Relaxed structures from a DFT study of Sn on Ga's site at the I2 stacking fault on (0001) in GaN (P63mc)

They can include metastable forms and reference structures, such as a clean host or a free molecule. Learned potentials proposed many of the starting structures, and made any amorphous part.

A guest at one site (Ga119N120Sn, charge +1), relaxed in r2SCAN:
240
Lattice="9.551 -5.5143 0 0 11.0286 0 -1.5918 -0.9191 25.9299" pbc="T T T"
Ga 4.776 -2.757 -0.001
Ga 7.96 -2.757 -0.001
Ga 0.001 0 -0.001
Ga 3.184 0 -0.001
Ga 6.368 0 -0.001
Ga 1.593 2.757 -0.001
Ga 4.776 2.757 -0.001
Ga 7.96 2.757 -0.001
Ga 0.001 5.514 -0.001
Ga 3.184 5.514 -0.001
Ga 6.368 5.514 -0.001
Ga 1.593 8.272 -0.001
N 4.776 -2.757 1.95
N 7.96 -2.757 1.951
N 0.001 0 1.951
N 3.184 0 1.951
N 6.368 0 1.95
N 1.593 2.757 1.951
N 4.776 2.757 1.95
N 7.96 2.757 1.95
N 0.001 5.514 1.95
N 3.184 5.514 1.95
N 6.368 5.514 1.95
N 1.592 8.272 1.951
Ga 6.368 -3.676 2.584
Ga 1.593 -0.919 2.586
Ga 4.776 -0.919 2.585
Ga 7.96 -0.919 2.584
Ga 0.001 1.838 2.586
Ga 3.184 1.838 2.586
Ga 6.368 1.838 2.584
Ga 1.593 4.595 2.585
Ga 4.776 4.595 2.584
Ga 7.96 4.595 2.585
Ga 0.001 7.353 2.584
Ga 3.184 7.353 2.584
N 6.368 -3.676 4.539
N 1.592 -0.919 4.542
N 4.777 -0.919 4.541
N 7.96 -0.919 4.539
N 0.001 1.838 4.542
N 3.184 1.838 4.542
N 6.368 1.838 4.539
N 1.593 4.596 4.541
N 4.776 4.595 4.539
N 7.959 4.595 4.541
N 0.001 7.353 4.539
N 3.184 7.353 4.539
Ga 4.777 -2.759 5.17
Ga 7.959 -2.757 5.171
Ga 0 0 5.171
Ga 3.185 0 5.171
Ga 6.369 0 5.17
Ga 1.592 2.758 5.171
Ga 4.777 2.758 5.171
Ga 7.959 2.756 5.17
Ga 0 5.515 5.17
Ga 3.185 5.515 5.17
Ga 6.367 5.515 5.17
Ga 1.592 8.271 5.171
N 4.778 -2.76 7.127
N 7.959 -2.757 7.129
N -0.002 -0.001 7.132
N 3.186 -0.001 7.132
N 6.371 0 7.127
N 1.592 2.76 7.132
N 4.777 2.758 7.129
N 7.958 2.754 7.127
N -0.001 5.517 7.127
N 3.186 5.517 7.127
N 6.364 5.515 7.127
N 1.592 8.271 7.129
Ga 4.784 -0.924 7.749
Ga 1.592 4.605 7.749
Ga 7.952 4.591 7.749
Ga 6.369 -3.678 7.759
Ga 1.592 -0.922 7.752
Ga 7.962 -0.919 7.759
Ga -0.002 1.84 7.752
Ga 3.187 1.84 7.752
Ga 6.367 1.836 7.759
Ga 4.774 4.596 7.759
Ga -0.001 7.354 7.759
Ga 3.186 7.354 7.759
N 6.372 -3.68 9.72
N 1.592 -0.918 9.72
N 4.791 -0.928 9.708
N 7.965 -0.92 9.72
N 0.002 1.838 9.721
N 3.183 1.838 9.72
N 6.364 1.834 9.72
N 1.592 4.613 9.708
N 4.771 4.594 9.72
N 7.945 4.587 9.708
N -0.001 7.358 9.72
N 3.186 7.358 9.72
Ga 4.782 -2.762 10.349
Ga -0.021 -0.012 10.3
Ga 3.206 -0.012 10.3
Ga 6.376 -0.002 10.349
Ga 1.592 2.782 10.3
Ga 7.954 2.752 10.349
Ga -0.001 5.522 10.349
Ga 3.186 5.522 10.349
Ga 6.36 5.512 10.349
Ga 7.958 -2.756 10.351
Ga 4.778 2.758 10.351
Ga 1.592 8.27 10.351
N 4.79 -2.766 12.309
N 7.964 -2.759 12.314
N -0.079 -0.046 12.28
N 3.265 -0.046 12.28
N 6.383 -0.007 12.309
N 7.946 2.749 12.309
N 4.773 2.755 12.314
N 1.593 2.85 12.28
N 0 5.531 12.309
N 3.185 5.531 12.309
N 6.353 5.507 12.309
N 1.593 8.276 12.314
Ga 7.907 -4.587 12.965
Ga 3.204 -1.887 12.965
Ga 6.369 -1.839 12.961
Sn 1.593 0.919 12.954
Ga 4.829 0.927 12.965
Ga 7.96 0.919 12.96
Ga -0.032 3.719 12.965
Ga 3.217 3.719 12.965
Ga 6.367 3.676 12.961
Ga 1.593 6.435 12.961
Ga 4.776 6.434 12.96
Ga -0.019 9.141 12.965
N 7.96 -4.595 14.912
N 3.185 -1.838 14.912
N 6.368 -1.838 14.912
N 4.777 0.92 14.912
N 7.96 0.919 14.911
N 0.001 3.677 14.912
N 3.185 3.677 14.912
N 6.368 3.677 14.912
N 1.593 6.434 14.912
N 4.776 6.434 14.911
N 0.001 9.191 14.912
N 1.593 0.92 15.005
Ga 6.362 -3.673 15.569
Ga 1.593 -0.959 15.601
Ga 4.779 -0.92 15.568
Ga 7.955 -0.914 15.569
Ga 6.375 1.841 15.569
Ga -0.034 1.859 15.601
Ga 3.219 1.859 15.601
Ga 1.593 4.599 15.568
Ga 4.781 4.6 15.569
Ga 7.957 4.594 15.568
Ga -0.001 7.346 15.569
Ga 3.186 7.346 15.569
N 6.368 -3.676 17.511
N 1.593 -0.924 17.528
N 4.776 -0.918 17.512
N 7.96 -0.918 17.511
N -0.004 1.841 17.528
N 3.189 1.841 17.528
N 6.368 1.838 17.511
N 1.593 4.595 17.511
N 4.776 4.596 17.511
N 7.961 4.596 17.511
N 0.001 7.353 17.511
N 3.185 7.353 17.511
Ga 7.954 -4.598 18.169
Ga 3.19 -1.841 18.169
Ga 6.369 -1.838 18.162
Ga 1.593 0.919 18.168
Ga 4.782 0.917 18.169
Ga 7.96 0.919 18.162
Ga 0 3.683 18.169
Ga 3.185 3.683 18.169
Ga 6.368 3.676 18.162
Ga 1.593 6.434 18.162
Ga 4.776 6.434 18.162
Ga -0.005 9.187 18.169
N 7.959 -4.596 20.11
N 3.186 -1.838 20.11
N 6.368 -1.838 20.105
N 1.593 0.919 20.108
N 4.778 0.919 20.11
N 7.96 0.919 20.106
N 0.001 3.678 20.11
N 3.184 3.678 20.11
N 6.368 3.676 20.105
N 1.593 6.434 20.105
N 4.776 6.434 20.106
N 0 9.19 20.11
Ga 6.367 -3.675 20.754
Ga 1.593 -0.919 20.754
Ga 4.778 -0.919 20.756
Ga 7.959 -0.918 20.754
Ga 0 1.839 20.754
Ga 3.185 1.839 20.754
Ga 6.369 1.839 20.754
Ga 1.593 4.597 20.756
Ga 4.777 4.596 20.754
Ga 7.959 4.595 20.756
Ga 0.001 7.352 20.754
Ga 3.185 7.352 20.754
N 6.368 -3.676 22.699
N 1.593 -0.919 22.699
N 4.777 -0.919 22.7
N 7.96 -0.919 22.699
N 0.001 1.838 22.699
N 3.184 1.838 22.699
N 6.368 1.839 22.699
N 1.593 4.596 22.7
N 4.777 4.596 22.699
N 7.96 4.595 22.7
N 0.001 7.352 22.699
N 3.184 7.352 22.699
Ga 7.96 -4.595 23.342
Ga 3.184 -1.838 23.342
Ga 6.368 -1.838 23.343
Ga 1.593 0.919 23.342
Ga 4.777 0.919 23.342
Ga 7.96 0.919 23.342
Ga 0.001 3.676 23.342
Ga 3.185 3.677 23.342
Ga 6.368 3.676 23.343
Ga 1.593 6.434 23.343
Ga 4.776 6.434 23.342
Ga 0.001 9.191 23.342
N 7.96 -4.595 25.29
N 3.184 -1.838 25.29
N 6.368 -1.838 25.291
N 1.592 0.919 25.29
N 4.776 0.919 25.29
N 7.96 0.919 25.29
N 0.001 3.676 25.29
N 3.184 3.676 25.29
N 6.368 3.676 25.291
N 1.593 6.434 25.291
N 4.776 6.434 25.29
N 0.001 9.191 25.29

A guest at one site (Ga119N120Sn, charge +1), relaxed in r2SCAN:
240
Lattice="9.551 -5.5143 0 0 11.0286 0 -1.5918 -0.9191 25.9299" pbc="T T T"
N 4.776 -2.757 1.947
N 6.367 0 1.947
N 4.775 2.757 1.947
N 0 5.514 1.947
N 3.184 5.514 1.947
N 7.96 -2.758 1.95
N 0 0 1.953
N 3.183 -0.001 1.95
N 1.591 2.757 1.95
N 7.959 2.758 1.95
N 6.368 5.513 1.95
N 1.592 8.272 1.95
Ga 6.367 -3.676 2.578
Ga 1.592 -0.919 2.583
Ga 4.776 -0.92 2.578
Ga 7.959 -0.918 2.578
Ga 0 1.838 2.583
Ga 3.184 1.838 2.578
Ga 6.366 1.838 2.578
Ga 1.592 4.596 2.578
Ga 4.774 4.594 2.578
Ga 7.959 4.595 2.583
Ga 0 7.351 2.578
Ga 3.185 7.352 2.578
N 6.365 -3.675 4.535
N 1.592 -0.919 4.546
N 4.777 -0.92 4.535
N 7.959 -0.917 4.535
N 0 1.838 4.546
N 3.186 1.839 4.535
N 6.366 1.837 4.535
N 1.592 4.597 4.535
N 4.774 4.594 4.535
N 7.959 4.595 4.546
N 0 7.35 4.535
N 3.186 7.351 4.535
Ga 4.775 -2.757 5.168
Ga 7.954 -2.753 5.161
Ga 0 0 5.17
Ga 3.19 0.003 5.161
Ga 6.367 0 5.166
Ga 7.958 2.75 5.161
Ga 1.598 2.761 5.161
Ga 4.776 2.757 5.168
Ga 0 5.513 5.168
Ga 3.184 5.514 5.166
Ga 6.361 5.517 5.161
Ga 1.593 8.264 5.161
N 4.776 -2.758 7.127
N 7.951 -2.75 7.122
N 3.194 0.003 7.122
N 6.367 0 7.124
N 7.957 2.746 7.122
N 1.6 2.764 7.122
N 4.775 2.757 7.127
N 0 5.514 7.127
N 3.184 5.514 7.124
N 6.357 5.517 7.122
N 1.594 8.261 7.122
N 0 0 7.156
Ga 1.617 -0.934 7.715
Ga 0 1.867 7.715
Ga 7.934 4.58 7.714
Ga 6.365 -3.675 7.759
Ga 4.783 -0.922 7.759
Ga 7.958 -0.911 7.759
Ga 3.186 1.839 7.759
Ga 6.362 1.833 7.759
Ga 1.593 4.603 7.759
Ga 4.768 4.593 7.759
Ga 0 7.35 7.759
Ga 3.19 7.347 7.759
N 6.372 -3.679 9.72
N 1.673 -0.966 9.691
N 4.791 -0.926 9.717
N 7.958 -0.902 9.717
N 3.179 1.835 9.72
N 6.353 1.828 9.717
N 0 1.932 9.691
N 7.878 4.548 9.691
N 1.593 4.612 9.717
N 4.76 4.588 9.717
N 3.198 7.343 9.717
N 0 7.357 9.72
Ga 4.777 -2.758 10.365
Ga 7.926 -2.715 10.37
Sn 0 0 10.354
Ga 3.237 0.007 10.37
Ga 6.367 0 10.366
Ga 7.939 2.707 10.37
Ga 1.625 2.799 10.37
Ga 4.774 2.756 10.365
Ga 0 5.516 10.365
Ga 3.184 5.514 10.366
Ga 6.314 5.522 10.37
Ga 1.612 8.221 10.37
N 4.775 -2.757 12.316
N 7.958 -2.757 12.318
N 3.185 0 12.318
N 6.367 0 12.317
N 1.593 2.757 12.318
N 4.776 2.757 12.316
N 7.959 2.756 12.318
N 0 5.513 12.316
N 3.184 5.514 12.317
N 6.366 5.515 12.318
N 1.592 8.27 12.318
N 0 0 12.409
Ga 7.925 -4.576 13.005
Ga 3.186 -1.84 12.971
Ga 6.361 -1.834 12.972
Ga 1.626 0.938 13.005
Ga 4.782 0.922 12.972
Ga 7.959 0.911 12.972
Ga 0 3.679 12.971
Ga 3.19 3.68 12.972
Ga 6.365 3.674 12.97
Ga 1.592 6.426 12.972
Ga 4.769 6.436 12.972
Ga 0 9.151 13.005
N 7.955 -4.593 14.933
N 3.183 -1.838 14.915
N 6.366 -1.838 14.917
N 1.596 0.921 14.933
N 4.776 0.92 14.917
N 7.96 0.918 14.917
N 0 3.675 14.915
N 3.185 3.676 14.917
N 6.368 3.676 14.915
N 1.591 6.432 14.917
N 4.775 6.434 14.917
N 0 9.185 14.933
Ga 6.36 -3.672 15.578
Ga 1.595 -0.921 15.577
Ga 4.775 -0.918 15.569
Ga 7.958 -0.92 15.569
Ga 0 1.842 15.576
Ga 3.191 1.842 15.578
Ga 6.369 1.838 15.569
Ga 1.593 4.594 15.569
Ga 4.776 4.596 15.569
Ga 7.956 4.593 15.576
Ga 0 7.343 15.578
Ga 3.182 7.352 15.569
N 6.366 -3.675 17.518
N 1.592 -0.919 17.517
N 4.775 -0.919 17.513
N 7.959 -0.92 17.513
N 0 1.838 17.517
N 3.185 1.839 17.518
N 6.368 1.838 17.513
N 1.592 4.595 17.513
N 4.776 4.595 17.513
N 7.959 4.595 17.517
N 0 7.35 17.518
N 3.183 7.352 17.513
Ga 7.958 -4.595 18.162
Ga 3.185 -1.839 18.161
Ga 6.367 -1.837 18.161
Ga 1.593 0.919 18.162
Ga 4.777 0.919 18.162
Ga 7.958 0.918 18.161
Ga 0 3.677 18.161
Ga 3.184 3.677 18.162
Ga 6.366 3.675 18.161
Ga 1.593 6.432 18.162
Ga 4.774 6.433 18.161
Ga 0 9.189 18.162
N 7.959 -4.595 20.107
N 3.184 -1.838 20.107
N 6.367 -1.838 20.107
N 1.592 0.919 20.107
N 4.776 0.919 20.107
N 7.959 0.919 20.107
N 0 3.676 20.107
N 3.184 3.676 20.107
N 6.367 3.676 20.107
N 1.592 6.433 20.107
N 4.775 6.433 20.107
N 0 9.19 20.107
Ga 6.367 -3.676 20.749
Ga 1.592 -0.919 20.75
Ga 4.776 -0.919 20.75
Ga 7.959 -0.919 20.75
Ga 0 1.838 20.75
Ga 3.184 1.838 20.749
Ga 6.367 1.838 20.75
Ga 1.592 4.595 20.75
Ga 4.776 4.595 20.75
Ga 7.959 4.595 20.75
Ga 0 7.352 20.749
Ga 3.184 7.352 20.75
N 6.367 -3.677 22.698
N 1.592 -0.919 22.698
N 4.775 -0.919 22.698
N 7.959 -0.919 22.699
N 0 1.838 22.698
N 3.184 1.838 22.698
N 6.368 1.838 22.699
N 1.592 4.595 22.699
N 4.776 4.595 22.699
N 7.959 4.595 22.698
N 0 7.352 22.698
N 3.184 7.352 22.699
Ga 7.959 -4.596 23.337
Ga 3.183 -1.838 23.337
Ga 6.367 -1.839 23.337
Ga 1.592 0.919 23.337
Ga 4.776 0.919 23.337
Ga 7.959 0.919 23.337
Ga 0 3.676 23.337
Ga 3.184 3.676 23.337
Ga 6.368 3.676 23.338
Ga 1.592 6.433 23.337
Ga 4.776 6.433 23.337
Ga 0 9.19 23.337
N 7.959 -4.596 25.29
N 3.183 -1.838 25.289
N 6.367 -1.839 25.289
N 1.591 0.919 25.289
N 4.776 0.919 25.289
N 7.959 0.919 25.289
N 0 3.676 25.289
N 3.184 3.676 25.289
N 6.368 3.676 25.29
N 1.591 6.433 25.289
N 4.776 6.433 25.289
N 0 9.191 25.29
Ga 3.184 -3.676 25.922
Ga 6.368 -3.677 25.924
Ga -1.592 -0.919 25.926
Ga 1.591 -0.919 25.924
Ga 4.775 -0.919 25.922
Ga 0 1.838 25.924
Ga 3.184 1.838 25.922
Ga 6.367 1.838 25.924
Ga -1.592 4.595 25.922
Ga 1.592 4.595 25.922
Ga 4.776 4.595 25.924
Ga 0 7.353 25.924

A guest at one site (Ga119N120Sn, charge +1), relaxed in r2SCAN:
240
Lattice="9.551 -5.5143 0 0 11.0286 0 -1.5918 -0.9191 25.9299" pbc="T T T"
Ga 4.776 -2.757 0.005
Ga 7.96 -2.757 0.005
Ga 0.001 0 0.005
Ga 3.184 0 0.004
Ga 6.368 0 0.004
Ga 1.592 2.757 0.004
Ga 4.776 2.757 0.004
Ga 7.96 2.757 0.004
Ga 0 5.514 0.005
Ga 3.184 5.515 0.004
Ga 6.368 5.515 0.004
Ga 1.592 8.271 0.005
N 4.776 -2.757 1.953
N 7.96 -2.757 1.953
N 0 0 1.953
N 3.184 0 1.953
N 6.368 0 1.952
N 1.592 2.757 1.953
N 4.776 2.757 1.952
N 7.96 2.757 1.952
N 0 5.514 1.953
N 3.184 5.514 1.952
N 6.368 5.514 1.952
N 1.592 8.271 1.953
Ga 6.368 -3.676 2.591
Ga 1.592 -0.919 2.591
Ga 4.776 -0.919 2.591
Ga 7.96 -0.919 2.591
Ga 0 1.838 2.591
Ga 3.184 1.838 2.591
Ga 6.368 1.838 2.591
Ga 1.592 4.595 2.591
Ga 4.776 4.595 2.591
Ga 7.96 4.595 2.591
Ga 0 7.352 2.591
Ga 3.184 7.352 2.591
N 6.368 -3.676 4.542
N 1.592 -0.919 4.543
N 4.776 -0.919 4.542
N 7.96 -0.919 4.543
N 0 1.838 4.543
N 3.184 1.838 4.543
N 6.368 1.838 4.542
N 1.592 4.595 4.542
N 4.776 4.595 4.542
N 7.959 4.595 4.542
N 0 7.352 4.542
N 3.184 7.353 4.543
Ga 4.776 -2.757 5.177
Ga 7.959 -2.758 5.177
Ga 0 0 5.177
Ga 3.184 0 5.177
Ga 6.368 0 5.177
Ga 1.592 2.757 5.177
Ga 4.776 2.757 5.177
Ga 7.96 2.757 5.177
Ga 0.001 5.515 5.177
Ga 3.184 5.515 5.177
Ga 6.368 5.515 5.177
Ga 1.592 8.271 5.177
N 4.777 -2.757 7.131
N 7.959 -2.758 7.131
N -0.001 -0.001 7.132
N 3.184 0 7.132
N 6.369 -0.001 7.132
N 1.592 2.757 7.132
N 4.776 2.757 7.132
N 7.96 2.756 7.131
N 0.001 5.515 7.131
N 3.184 5.516 7.132
N 6.367 5.515 7.131
N 1.591 8.272 7.131
Ga 6.368 -3.676 7.764
Ga 1.592 -0.919 7.761
Ga 4.777 -0.919 7.761
Ga 7.962 -0.92 7.761
Ga 0 1.838 7.761
Ga 3.184 1.838 7.761
Ga 6.368 1.838 7.761
Ga 1.592 4.596 7.761
Ga 4.776 4.596 7.761
Ga 7.957 4.594 7.761
Ga 0 7.352 7.765
Ga 3.184 7.355 7.761
N 6.368 -3.676 9.723
N 1.591 -0.918 9.72
N 4.778 -0.918 9.72
N 7.965 -0.922 9.718
N 0 1.836 9.72
N 3.184 1.838 9.721
N 6.368 1.836 9.72
N 1.594 4.596 9.72
N 4.775 4.596 9.72
N 7.954 4.592 9.718
N 0 7.352 9.723
N 3.184 7.359 9.718
Ga -0.007 -0.004 10.339
Ga 3.184 -0.002 10.34
Ga 6.375 -0.004 10.339
Ga 1.59 2.758 10.34
Ga 4.778 2.758 10.34
Ga 3.184 5.523 10.339
Ga 4.777 -2.755 10.35
Ga 7.961 -2.759 10.35
Ga 7.958 2.756 10.35
Ga 0.002 5.514 10.35
Ga 6.366 5.514 10.35
Ga 1.592 8.273 10.35
N 4.777 -2.751 12.313
N 7.964 -2.761 12.313
N -0.014 -0.008 12.3
N 3.184 0.001 12.312
N 6.383 -0.008 12.3
N 1.593 2.757 12.312
N 4.775 2.757 12.312
N 7.955 2.754 12.313
N 0.006 5.512 12.313
N 3.184 5.531 12.3
N 6.363 5.512 12.313
N 1.592 8.277 12.313
Ga 7.952 -4.598 12.944
Ga 3.184 -1.839 12.948
Ga 6.374 -1.843 12.944
Ga 1.571 0.907 12.895
Ga 4.797 0.907 12.895
Ga 7.967 0.916 12.944
Ga -0.001 3.677 12.948
Ga 3.184 3.7 12.895
Ga 6.369 3.677 12.948
Ga 1.591 6.441 12.944
Ga 4.777 6.441 12.944
Ga -0.005 9.185 12.944
N 7.945 -4.604 14.904
N 3.184 -1.832 14.911
N 6.383 -1.847 14.904
N 1.513 0.873 14.874
N 4.856 0.873 14.874
N 7.975 0.91 14.904
N 0.006 3.673 14.911
N 6.362 3.673 14.911
N 3.184 3.768 14.874
N 1.592 6.451 14.904
N 4.776 6.451 14.904
N -0.014 9.182 14.904
Ga 6.368 -3.676 15.556
Ga 1.57 -0.967 15.561
Ga 4.798 -0.967 15.561
Ga 7.963 -0.921 15.558
Ga -0.052 1.843 15.561
Sn 3.184 1.838 15.55
Ga 6.42 1.843 15.561
Ga 1.562 4.638 15.561
Ga 4.807 4.638 15.561
Ga 7.957 4.594 15.558
Ga 0.001 7.352 15.556
Ga 3.184 7.356 15.558
N 6.368 -3.676 17.506
N 1.591 -0.918 17.507
N 4.778 -0.918 17.507
N 7.962 -0.92 17.507
N 0.001 1.837 17.507
N 6.368 1.837 17.507
N 1.594 4.596 17.507
N 4.775 4.596 17.507
N 7.958 4.594 17.507
N 0.001 7.352 17.506
N 3.184 7.354 17.507
N 3.184 1.838 17.599
Ga 7.953 -4.598 18.16
Ga 3.184 -1.84 18.162
Ga 6.374 -1.842 18.16
Ga 1.558 0.899 18.195
Ga 4.811 0.899 18.195
Ga 7.967 0.916 18.16
Ga -0.001 3.677 18.162
Ga 3.185 3.716 18.195
Ga 6.369 3.677 18.162
Ga 1.592 6.441 18.161
Ga 4.777 6.441 18.16
Ga -0.005 9.186 18.16
N 7.96 -4.595 20.104
N 3.184 -1.837 20.104
N 6.368 -1.838 20.103
N 1.588 0.917 20.121
N 4.781 0.917 20.121
N 7.96 0.919 20.103
N 0.002 3.676 20.104
N 3.184 3.681 20.121
N 6.367 3.676 20.104
N 1.593 6.434 20.103
N 4.776 6.434 20.103
N 0.001 9.19 20.103
Ga 6.368 -3.676 20.754
Ga 1.592 -0.926 20.762
Ga 4.777 -0.926 20.762
Ga 7.959 -0.919 20.754
Ga -0.005 1.841 20.762
Ga 3.184 1.838 20.761
Ga 6.374 1.841 20.762
Ga 1.587 4.599 20.762
Ga 4.782 4.599 20.762
Ga 7.96 4.596 20.754
Ga 0.001 7.352 20.754
Ga 3.184 7.352 20.754
N 6.368 -3.676 22.698
N 1.593 -0.921 22.702
N 4.776 -0.921 22.702
N 7.96 -0.919 22.698
N -0.001 1.839 22.702
N 3.184 1.838 22.701
N 6.369 1.839 22.702
N 1.591 4.596 22.702
N 4.777 4.596 22.702
N 7.96 4.595 22.698
N 0.001 7.352 22.698
N 3.184 7.352 22.698
Ga 7.959 -4.596 23.346
Ga 3.184 -1.84 23.348
Ga 6.369 -1.839 23.346
Ga 1.592 0.919 23.347
Ga 4.777 0.919 23.347
Ga 7.961 0.918 23.347
Ga -0.001 3.677 23.348
Ga 3.184 3.677 23.347
Ga 6.369 3.677 23.348
Ga 1.592 6.435 23.346
Ga 4.776 6.435 23.347
Ga 0 9.19 23.346
N 7.959 -4.596 25.292
N 3.184 -1.838 25.293
N 6.368 -1.838 25.292
N 1.592 0.919 25.292
N 4.776 0.919 25.292
N 7.96 0.919 25.292
N 0 3.676 25.293
N 3.184 3.676 25.292
N 6.368 3.676 25.293
N 1.592 6.434 25.292
N 4.776 6.434 25.292
N 0 9.19 25.292
